Relaxed structures from a DFT study of the reaction O-AlMe2* + H2O2 → O-AlMe(OMe)* + H2O (oxidant's insertion; following O-H* + AlMe3 → O-AlMe2* + CH4; the grafted Al is bonded to one O and one OH of the surface) on hydroxylated α-Al2O3(0001), with 15.3 bridging OH per nm²

They can include metastable forms and reference structures, such as a clean host or a free molecule. Learned potentials proposed many of the starting structures, and made any amorphous part.

A slab (Al50C2H26O85), relaxed in r2SCAN+rVV10 with the first 35 atoms held:
163
Lattice="12.5758 0 0 -6.2879 10.891 0 0 0 25" pbc="T T F"
Al 0.001 0 6
Al 8.085 1.556 6
Al 3.594 3.112 6
Al -0.897 4.668 6
Al 7.187 6.224 6
Al 2.696 7.78 6
Al -1.796 9.335 6
O 11.002 0.59 6.137
O 1.299 1.069 6.137
O 3.871 1.453 6.137
O 6.511 2.146 6.137
O 9.383 2.625 6.137
O -0.621 3.009 6.137
O 2.019 3.702 6.137
O 4.892 4.181 6.137
O 7.464 4.565 6.137
O -2.472 5.258 6.137
O 0.401 5.737 6.137
O 2.972 6.121 6.137
O 5.612 6.814 6.137
O -4.091 7.293 6.137
O -1.519 7.677 6.137
O 1.121 8.369 6.137
O 3.994 8.848 6.137
O 6.565 9.233 6.137
O -3.37 9.925 6.137
O -0.498 10.404 6.137
O 2.074 10.788 6.137
Al 5.39 1.038 7.002
Al 0.899 2.594 7.002
Al 8.984 4.149 7.002
Al 4.492 5.705 7.002
Al 0.001 7.261 7.002
Al -4.49 8.817 7.002
Al 3.594 10.373 7.002
Al 2.694 0.519 7.283
Al 10.78 2.073 7.28
Al 6.29 3.63 7.281
Al 1.797 5.188 7.281
Al -2.695 6.743 7.278
Al 5.39 8.299 7.282
Al 0.9 9.854 7.28
O 4.275 0.068 8.283
O 6.788 0.557 8.277
O 9.598 0.931 8.278
O -0.213 1.621 8.277
O 2.298 2.122 8.288
O 5.108 2.491 8.285
O 7.868 3.175 8.281
O 10.377 3.669 8.271
O 0.62 4.047 8.284
O 3.38 4.729 8.284
O 5.89 5.222 8.281
O 8.697 5.599 8.277
O -1.12 6.29 8.272
O 1.4 6.783 8.278
O 4.208 7.153 8.28
O 6.971 7.845 8.279
O -3.093 8.34 8.276
O -0.285 8.713 8.279
O 2.477 9.399 8.279
O 4.993 9.893 8.276
O -4.773 10.27 8.279
Al -0.908 4.665 9.141
Al 7.189 6.223 9.149
Al 0.002 0.001 9.151
Al 8.088 1.549 9.151
Al 3.601 3.111 9.156
Al 2.698 7.78 9.161
Al -1.799 9.335 9.154
Al 5.39 1.032 9.614
Al 0.898 2.599 9.618
Al 8.977 4.144 9.611
Al 4.495 5.706 9.61
Al -0.011 7.274 9.6
Al -4.491 8.818 9.612
Al 3.593 10.366 9.613
O -0.637 3.228 10.439
O 0.186 5.641 10.436
O 8.362 0.112 10.463
O 11.19 0.475 10.462
O 1.119 0.971 10.47
O 3.867 1.679 10.467
O 6.7 2.026 10.464
O 9.195 2.514 10.464
O 2.224 3.616 10.5
O 4.702 4.082 10.499
O 7.46 4.785 10.465
O -2.296 5.14 10.463
O 2.972 6.32 10.462
O 5.804 6.7 10.459
O 8.302 7.185 10.463
O -1.525 7.9 10.458
O 1.306 8.237 10.474
O 3.802 8.735 10.458
O 6.568 9.461 10.459
O -3.185 9.813 10.469
O -0.679 10.294 10.469
Al 1.725 5.226 11.324
Al 2.7 0.511 11.397
Al 10.781 2.067 11.383
Al 6.307 3.616 11.379
Al -2.689 6.735 11.387
Al 5.392 8.305 11.376
Al 0.911 9.836 11.389
Al 12.558 0.024 11.725
Al 8.068 1.562 11.724
Al 3.582 3.112 11.738
Al -0.925 4.671 11.716
Al 7.167 6.25 11.717
Al -1.81 9.346 11.726
Al 2.664 7.754 11.757
O 5.139 2.627 12.549
O 0.638 4.19 12.49
O 4.258 7.336 12.533
O 6.947 0.428 12.614
H 4.829 0.589 12.648
O 9.609 1.092 12.563
O -0.421 1.548 12.619
O 2.453 2.007 12.619
H 0.323 2.176 12.631
O 7.666 3.092 12.625
O -2.047 3.548 12.605
O 6.032 5.11 12.61
O 8.701 5.762 12.567
O -1.317 6.195 12.615
O 6.772 7.77 12.618
O -2.937 8.215 12.609
H 7.529 8.379 12.647
O -0.265 8.855 12.562
O 2.273 9.297 12.63
O 5.141 9.787 12.602
O -4.764 10.439 12.569
O -2.214 10.869 12.628
H 8.425 3.7 12.65
H 4.25 5.089 12.694
O 1.688 6.549 12.674
H -0.558 6.799 12.666
H 3.04 9.894 12.652
O 3.38 4.632 12.834
H 7.346 0.136 13.437
H -1.666 3.278 13.444
H 6.418 4.827 13.444
H 4.435 7.556 13.448
H -2.55 7.933 13.442
H 5.507 9.496 13.44
H 9.79 1.33 13.472
H 2.794 1.742 13.476
H 5.339 2.8 13.468
H 0.712 4.282 13.467
H 8.873 6.015 13.473
H -0.083 9.084 13.473
H -4.6 10.674 13.481
Al 2.482 5.744 14.029
O 1.362 4.707 14.884
H 4.683 6.521 15.212
C 3.608 6.701 15.337
H 3.458 7.787 15.291
C 1.091 4.551 16.249
H 0.333 3.774 16.39
H 3.368 6.407 16.363
H 0.71 5.475 16.701
H 1.985 4.25 16.811

A slab (Al50C2H26O85), relaxed in r2SCAN+rVV10 with the first 35 atoms held:
163
Lattice="12.5758 0 0 -6.2879 10.891 0 0 0 25" pbc="T T F"
Al 0.001 0 6
Al 8.085 1.556 6
Al 3.594 3.112 6
Al -0.897 4.668 6
Al 7.187 6.224 6
Al 2.696 7.78 6
Al -1.796 9.335 6
O 11.002 0.59 6.137
O 1.299 1.069 6.137
O 3.871 1.453 6.137
O 6.511 2.146 6.137
O 9.383 2.625 6.137
O -0.621 3.009 6.137
O 2.019 3.702 6.137
O 4.892 4.181 6.137
O 7.464 4.565 6.137
O -2.472 5.258 6.137
O 0.401 5.737 6.137
O 2.972 6.121 6.137
O 5.612 6.814 6.137
O -4.091 7.293 6.137
O -1.519 7.677 6.137
O 1.121 8.369 6.137
O 3.994 8.848 6.137
O 6.565 9.233 6.137
O -3.37 9.925 6.137
O -0.498 10.404 6.137
O 2.074 10.788 6.137
Al 5.39 1.038 7.002
Al 0.899 2.594 7.002
Al 8.984 4.149 7.002
Al 4.492 5.705 7.002
Al 0.001 7.261 7.002
Al -4.49 8.817 7.002
Al 3.594 10.373 7.002
Al 2.694 0.519 7.283
Al 10.78 2.073 7.28
Al 6.29 3.63 7.281
Al 1.797 5.188 7.281
Al -2.695 6.743 7.278
Al 5.39 8.299 7.282
Al 0.9 9.854 7.28
O 4.275 0.068 8.283
O 6.788 0.557 8.277
O 9.598 0.931 8.277
O -0.213 1.621 8.277
O 2.298 2.122 8.288
O 5.109 2.491 8.286
O 7.868 3.175 8.281
O 10.377 3.67 8.271
O 0.62 4.047 8.284
O 3.381 4.729 8.284
O 5.89 5.222 8.282
O 8.697 5.599 8.277
O -1.12 6.29 8.271
O 1.4 6.784 8.277
O 4.208 7.153 8.28
O 6.971 7.845 8.279
O -3.093 8.34 8.277
O -0.286 8.713 8.279
O 2.477 9.399 8.279
O 4.993 9.893 8.276
O -4.773 10.27 8.279
Al -0.908 4.665 9.141
Al 7.189 6.223 9.149
Al 0.002 0 9.151
Al 8.088 1.549 9.151
Al 3.6 3.111 9.156
Al 2.698 7.78 9.16
Al -1.8 9.335 9.154
Al 5.39 1.032 9.614
Al 0.899 2.598 9.618
Al 8.977 4.145 9.611
Al 4.495 5.705 9.61
Al -0.012 7.276 9.599
Al -4.491 8.817 9.612
Al 3.593 10.366 9.613
O -0.637 3.227 10.437
O 0.184 5.643 10.433
O 8.362 0.112 10.463
O 11.189 0.475 10.462
O 1.119 0.971 10.47
O 3.867 1.678 10.467
O 6.7 2.026 10.464
O 9.195 2.514 10.464
O 2.227 3.617 10.496
O 4.702 4.083 10.501
O 7.461 4.785 10.466
O -2.296 5.139 10.466
O 2.973 6.32 10.461
O 5.804 6.7 10.46
O 8.302 7.185 10.463
O -1.525 7.9 10.459
O 1.306 8.238 10.472
O 3.802 8.734 10.458
O 6.568 9.46 10.459
O -3.185 9.812 10.47
O -0.679 10.293 10.468
Al 1.723 5.226 11.317
Al 2.7 0.511 11.399
Al 10.781 2.068 11.382
Al 6.307 3.615 11.381
Al -2.689 6.734 11.388
Al 5.392 8.305 11.377
Al 0.911 9.836 11.389
Al 12.558 0.024 11.725
Al 8.068 1.562 11.725
Al 3.583 3.111 11.738
Al -0.922 4.669 11.718
Al 7.167 6.25 11.718
Al -1.81 9.347 11.726
Al 2.664 7.754 11.755
O 5.14 2.626 12.548
O 0.644 4.188 12.479
O 4.256 7.336 12.535
O 6.947 0.428 12.613
O 9.61 1.093 12.563
O -0.421 1.548 12.617
O 2.451 2.007 12.615
H 0.323 2.176 12.63
O 7.667 3.092 12.625
O -2.043 3.548 12.609
O 6.032 5.109 12.613
O 8.702 5.763 12.569
O -1.313 6.195 12.618
O 6.772 7.769 12.619
O -2.936 8.214 12.609
H 7.528 8.379 12.647
O -0.265 8.855 12.562
O 2.273 9.297 12.629
O 5.141 9.787 12.601
O -4.765 10.438 12.569
O -2.214 10.868 12.628
H 4.827 0.59 12.65
H 8.426 3.699 12.652
H 4.259 5.075 12.711
O 1.688 6.549 12.669
H -0.556 6.804 12.657
H 3.04 9.894 12.652
O 3.385 4.624 12.849
H 7.344 0.138 13.438
H -1.656 3.27 13.443
H 6.42 4.825 13.445
H 4.429 7.564 13.449
H -2.551 7.936 13.443
H 5.506 9.498 13.441
H 9.79 1.329 13.472
H 2.773 1.757 13.483
H 5.335 2.795 13.469
H 0.771 4.28 13.456
H 8.868 6.02 13.475
H -0.083 9.085 13.473
H -4.6 10.673 13.482
Al 2.489 5.746 14.022
O 1.393 4.668 14.882
H 4.655 6.56 15.224
C 3.577 6.729 15.339
H 3.417 7.813 15.299
H -0.429 5.511 15.411
C 0.473 5.076 15.864
H 3.333 6.42 16.36
H 0.169 4.216 16.469
H 0.904 5.824 16.542

A slab (Al50C2H26O85), relaxed in r2SCAN+rVV10 with the first 35 atoms held:
163
Lattice="12.5758 0 0 -6.2879 10.891 0 0 0 25" pbc="T T F"
Al 0.001 0 6
Al 8.085 1.556 6
Al 3.594 3.112 6
Al -0.897 4.668 6
Al 7.187 6.224 6
Al 2.696 7.78 6
Al -1.796 9.335 6
O 11.002 0.59 6.137
O 1.299 1.069 6.137
O 3.871 1.453 6.137
O 6.511 2.146 6.137
O 9.383 2.625 6.137
O -0.621 3.009 6.137
O 2.019 3.702 6.137
O 4.892 4.181 6.137
O 7.464 4.565 6.137
O -2.472 5.258 6.137
O 0.401 5.737 6.137
O 2.972 6.121 6.137
O 5.612 6.814 6.137
O -4.091 7.293 6.137
O -1.519 7.677 6.137
O 1.121 8.369 6.137
O 3.994 8.848 6.137
O 6.565 9.233 6.137
O -3.37 9.925 6.137
O -0.498 10.404 6.137
O 2.074 10.788 6.137
Al 5.39 1.038 7.002
Al 0.899 2.594 7.002
Al 8.984 4.149 7.002
Al 4.492 5.705 7.002
Al 0.001 7.261 7.002
Al -4.49 8.817 7.002
Al 3.594 10.373 7.002
Al 2.696 0.517 7.282
Al 10.778 2.073 7.281
Al 6.291 3.629 7.279
Al 1.796 5.191 7.279
Al -2.694 6.744 7.28
Al 5.39 8.299 7.279
Al 0.898 9.854 7.284
O 4.272 0.067 8.289
O 6.784 0.557 8.282
O 9.596 0.934 8.281
O -0.217 1.626 8.288
O 2.295 2.119 8.285
O 5.105 2.486 8.278
O 7.87 3.173 8.282
O 10.388 3.663 8.282
O 0.611 4.044 8.284
O 3.375 4.73 8.276
O 5.893 5.225 8.274
O 8.702 5.596 8.276
O -1.112 6.289 8.28
O 1.398 6.782 8.279
O 4.214 7.159 8.267
O 6.972 7.844 8.277
O -3.095 8.34 8.275
O -0.287 8.714 8.278
O 2.481 9.405 8.276
O 4.993 9.897 8.275
O -4.777 10.272 8.279
Al 3.599 3.113 9.141
Al -0.902 4.671 9.147
Al 7.194 6.221 9.148
Al 6.284 10.889 9.15
Al 8.082 1.547 9.16
Al 2.702 7.789 9.153
Al -1.799 9.33 9.163
Al 5.384 1.03 9.621
Al 0.894 2.594 9.61
Al 8.978 4.137 9.612
Al 4.509 5.708 9.593
Al 0 7.276 9.617
Al -4.496 8.815 9.608
Al 3.583 10.374 9.618
O 3.001 6.365 10.416
O -1.535 7.894 10.449
O 8.355 0.123 10.469
O 11.183 0.477 10.472
O 1.103 0.965 10.472
O 3.846 1.686 10.47
O 6.688 2.033 10.468
O 9.201 2.516 10.476
O -0.595 3.229 10.516
O 2.172 3.61 10.489
O 4.702 4.072 10.45
O 7.46 4.782 10.459
O -2.286 5.128 10.453
O 0.217 5.617 10.474
O 5.805 6.696 10.457
O 8.296 7.183 10.457
O 1.312 8.271 10.451
O 3.812 8.748 10.465
O 6.558 9.45 10.46
O -3.194 9.809 10.468
O -0.697 10.295 10.484
Al 1.849 5.278 11.309
Al 2.681 0.51 11.373
Al 10.781 2.063 11.408
Al 6.286 3.622 11.39
Al -2.706 6.737 11.363
Al 5.387 8.28 11.386
Al 0.894 9.849 11.421
Al 8.062 1.569 11.737
Al 3.572 3.142 11.703
Al -0.92 4.678 11.719
Al 7.16 6.232 11.719
Al 2.671 7.807 11.747
Al 6.244 10.87 11.719
Al -1.82 9.359 11.751
O 4.231 7.304 12.543
O 4.025 0.019 12.616
O 6.919 0.458 12.595
O 9.61 1.1 12.576
O 2.358 2.081 12.625
O 5.087 2.658 12.571
O 7.654 3.096 12.627
O -2.023 3.549 12.619
O 3.157 4.66 12.569
O 6.029 5.104 12.6
O 8.701 5.754 12.555
O -1.353 6.204 12.565
O 1.601 6.654 12.555
H -0.643 6.86 12.607
O 6.77 7.755 12.619
O -2.95 8.218 12.613
H 7.535 8.355 12.637
O -0.285 8.928 12.58
O 2.274 9.328 12.63
O 5.13 9.751 12.609
O -4.772 10.448 12.554
H 4.796 0.612 12.658
O -0.427 1.493 12.656
H 0.431 1.939 12.659
H 8.395 3.725 12.651
H 3.881 5.304 12.657
H 3.021 9.947 12.661
O 0.576 4.419 12.882
H 1.034 3.574 13.021
H 6.403 4.831 13.441
H -0.031 8.505 13.413
H 5.497 9.47 13.449
H 7.176 0.135 13.461
H 9.763 1.318 13.495
H 2.735 1.782 13.458
H 5.246 2.917 13.479
H -1.664 3.299 13.473
H 8.879 6.012 13.459
H 4.382 7.497 13.468
H -2.574 7.944 13.455
H -4.563 10.584 13.476
Al 1.223 5.828 14.035
O 0.107 6.992 14.733
H 2.448 3.925 15.291
H -1.768 6.339 15.311
C 2.306 5 15.444
H 3.312 5.434 15.447
C -0.844 6.771 15.73
H -1.108 7.713 16.225
H 1.901 5.142 16.45
H -0.487 6.082 16.509
